Relaxed structures: P-3m1 MgBr2(0001) on P-3m1 Tm2O2S(0001)

7 cells of MgBr2(0001) on 7 of Tm2O2S(0001), with [5-1-40] along [5-4-10]; the film is strained by −3.1% and −3.1% in the plane and +2.5% along its normal. The learned potential PET-MAD placed the film on the substrate, for up to three pairs of terminations. DFT then relaxed up to 6 Å on each side of the interface, with the rest of the substrate held and the rest of the film rigid, and the same atoms of each slab alone.

The interface (42 Br, 21 Mg, 42 O, 21 S and 42 Tm atoms), relaxed in r2SCAN+rVV10:
168
Lattice="-1.8527 9.627 0 -7.4109 -6.418 0 0 0 50.4" pbc="T T F"
O -7.411 -4.278 6.638
O -5.559 -1.069 6.638
O -1.853 -1.069 6.638
O -7.411 2.14 6.638
O -3.706 2.14 6.638
O -5.559 5.349 6.638
O -1.853 5.349 6.638
Tm -7.412 -2.139 7.259
Tm -3.707 -2.139 7.259
Tm -5.56 1.07 7.259
Tm -1.854 1.07 7.259
Tm -7.412 4.279 7.259
Tm -3.707 4.279 7.259
Tm -1.854 7.488 7.259
S -5.559 -3.208 9.158
S -7.412 0.001 9.158
S -3.707 0.001 9.158
S -0.001 0.001 9.158
S -5.559 3.21 9.158
S -1.854 3.21 9.158
S -3.707 6.419 9.158
Tm -7.413 -4.279 11.047
Tm -5.56 -1.07 11.047
Tm -1.855 -1.07 11.047
Tm -7.413 2.139 11.047
Tm -3.708 2.139 11.047
Tm -5.56 5.348 11.047
Tm -1.855 5.348 11.047
O -7.411 -2.139 11.667
O -3.705 -2.139 11.667
O -5.558 1.07 11.667
O -1.853 1.07 11.667
O -7.411 4.279 11.667
O -3.705 4.279 11.667
O -1.853 7.488 11.667
O -7.411 -4.279 13.341
O -5.558 -1.07 13.341
O -1.853 -1.07 13.341
O -7.411 2.139 13.341
O -3.705 2.139 13.341
O -5.558 5.348 13.341
O -1.853 5.348 13.341
Tm -7.411 -2.139 13.905
Tm -3.705 -2.139 13.905
Tm -5.558 1.07 13.905
Tm -1.853 1.07 13.905
Tm -7.411 4.279 13.905
Tm -3.705 4.279 13.905
Tm -1.853 7.488 13.905
S -5.558 -3.209 15.741
S -7.411 0 15.741
S -3.705 0 15.741
S 0 0 15.741
S -5.558 3.209 15.741
S -1.853 3.209 15.741
S -3.705 6.418 15.741
Tm -7.411 -4.279 17.576
Tm -5.558 -1.07 17.576
Tm -1.853 -1.07 17.576
Tm -7.411 2.139 17.576
Tm -3.705 2.139 17.576
Tm -5.558 5.348 17.576
Tm -1.853 5.348 17.576
O -7.411 -2.139 18.141
O -3.705 -2.139 18.141
O -5.558 1.07 18.141
O -1.853 1.07 18.141
O -7.411 4.279 18.141
O -3.705 4.279 18.141
O -1.853 7.488 18.141
O -7.411 -4.278 19.813
O -5.558 -1.07 19.814
O -1.853 -1.07 19.813
O -7.411 2.14 19.814
O -3.706 2.139 19.813
O -5.558 5.348 19.813
O -1.853 5.348 19.814
Tm -7.411 -2.14 20.378
Tm -3.705 -2.14 20.378
Tm -5.558 1.07 20.378
Tm -1.853 1.07 20.377
Tm -7.41 4.279 20.378
Tm -3.706 4.279 20.378
Tm -1.853 7.488 20.378
S -5.557 -3.212 22.22
S -7.411 0.001 22.215
S -3.703 0 22.217
S 0 0.002 22.218
S -5.556 3.212 22.221
S -1.855 3.208 22.218
S -3.709 6.418 22.22
Tm -5.558 -1.073 24.048
Tm -1.856 5.351 24.049
Tm -7.413 -4.282 24.057
Tm -1.855 -1.067 24.057
Tm -7.407 2.141 24.051
Tm -3.702 2.14 24.058
Tm -5.559 5.348 24.077
O -7.422 -2.141 24.629
O -3.709 -2.139 24.647
O -5.55 1.061 24.631
O -1.853 1.069 24.648
O -7.412 4.275 24.648
O -3.704 4.282 24.648
O -1.849 7.499 24.632
Br -7.224 -5.681 27.811
Br -6.68 -2.002 27.843
Br -3.251 -0.63 27.813
Br -6.179 1.66 27.837
Br -2.717 3.027 27.812
Br -5.632 5.324 27.794
Br -2.19 6.682 27.837
Mg -5.897 -3.999 29.358
Mg -5.368 -0.331 29.384
Mg -1.928 1.044 29.353
Mg -8.281 1.961 29.379
Mg -4.839 3.337 29.354
Mg -1.398 4.711 29.382
Mg -4.311 7.003 29.356
Br -4.564 -2.326 30.91
Br -1.136 -0.942 30.906
Br -7.487 -0.025 30.93
Br -4.043 1.353 30.907
Br -0.604 2.721 30.908
Br -6.954 3.653 30.907
Br -3.527 5.012 30.908
Br -7.222 -5.68 34.203
Br -6.692 -2.013 34.203
Br -3.252 -0.637 34.203
Br -6.163 1.655 34.203
Br -2.722 3.03 34.203
Br -5.634 5.322 34.203
Br -2.193 6.697 34.203
Mg -5.898 -3.998 35.743
Mg -5.369 -0.331 35.743
Mg -1.928 1.044 35.743
Mg -8.28 1.961 35.743
Mg -4.84 3.336 35.743
Mg -1.399 4.712 35.743
Mg -4.31 7.004 35.743
Br -4.575 -2.318 37.282
Br -1.135 -0.943 37.282
Br -7.487 -0.026 37.282
Br -4.046 1.349 37.282
Br -0.605 2.725 37.282
Br -6.957 3.642 37.282
Br -3.517 5.017 37.282
Br -7.224 -5.683 40.589
Br -6.694 -2.016 40.589
Br -3.253 -0.641 40.589
Br -6.165 1.652 40.589
Br -2.724 3.027 40.589
Br -5.636 5.319 40.589
Br -2.195 6.694 40.589
Mg -5.902 -4.002 42.128
Mg -5.373 -0.334 42.128
Mg -1.932 1.041 42.128
Mg -8.284 1.958 42.128
Mg -4.844 3.333 42.128
Mg -1.403 4.708 42.128
Mg -4.314 7.001 42.128
Br -4.577 -2.321 43.675
Br -1.137 -0.945 43.675
Br -7.489 -0.028 43.675
Br -4.048 1.347 43.675
Br -0.607 2.722 43.675
Br -6.959 3.639 43.675
Br -3.519 5.014 43.675

The strained slab of P-3m1 MgBr2(0001) alone (42 Br and 21 Mg atoms), relaxed in r2SCAN+rVV10:
63
Lattice="-1.8527 9.627 0 -7.4109 -6.418 0 0 0 30.24" pbc="T T F"
Br -7.226 -5.685 7.195
Br -6.698 -2.017 7.195
Br -3.255 -0.642 7.195
Br -6.166 1.65 7.194
Br -2.726 3.026 7.194
Br -5.639 5.319 7.193
Br -2.197 6.693 7.195
Mg -5.904 -4 8.74
Mg -5.375 -0.334 8.739
Mg -1.934 1.042 8.74
Mg -8.284 1.959 8.74
Mg -4.845 3.334 8.738
Mg -1.404 4.709 8.741
Mg -4.314 7 8.74
Br -4.578 -2.322 10.279
Br -1.136 -0.946 10.277
Br -7.49 -0.03 10.28
Br -4.05 1.346 10.277
Br -0.609 2.721 10.279
Br -6.961 3.639 10.278
Br -3.52 5.011 10.28
Br -7.228 -5.68 13.574
Br -6.699 -2.013 13.574
Br -3.258 -0.638 13.574
Br -6.17 1.655 13.574
Br -2.729 3.03 13.574
Br -5.64 5.322 13.574
Br -2.199 6.697 13.574
Mg -5.905 -3.999 15.114
Mg -5.375 -0.331 15.114
Mg -1.935 1.044 15.114
Mg -8.287 1.961 15.114
Mg -4.846 3.336 15.114
Mg -1.405 4.712 15.114
Mg -4.317 7.004 15.114
Br -4.582 -2.318 16.653
Br -1.141 -0.943 16.653
Br -7.493 -0.026 16.653
Br -4.052 1.349 16.653
Br -0.611 2.724 16.653
Br -6.964 3.641 16.653
Br -3.523 5.016 16.653
Br -7.23 -5.684 19.96
Br -6.701 -2.016 19.96
Br -3.26 -0.641 19.96
Br -6.171 1.651 19.96
Br -2.731 3.027 19.96
Br -5.642 5.319 19.96
Br -2.201 6.694 19.96
Mg -5.909 -4.002 21.499
Mg -5.38 -0.334 21.499
Mg -1.939 1.041 21.499
Mg -8.291 1.958 21.499
Mg -4.85 3.333 21.499
Mg -1.409 4.708 21.499
Mg -4.321 7 21.499
Br -4.584 -2.321 23.047
Br -1.143 -0.946 23.047
Br -7.495 -0.029 23.047
Br -4.054 1.347 23.047
Br -0.614 2.722 23.047
Br -6.966 3.639 23.047
Br -3.525 5.014 23.047
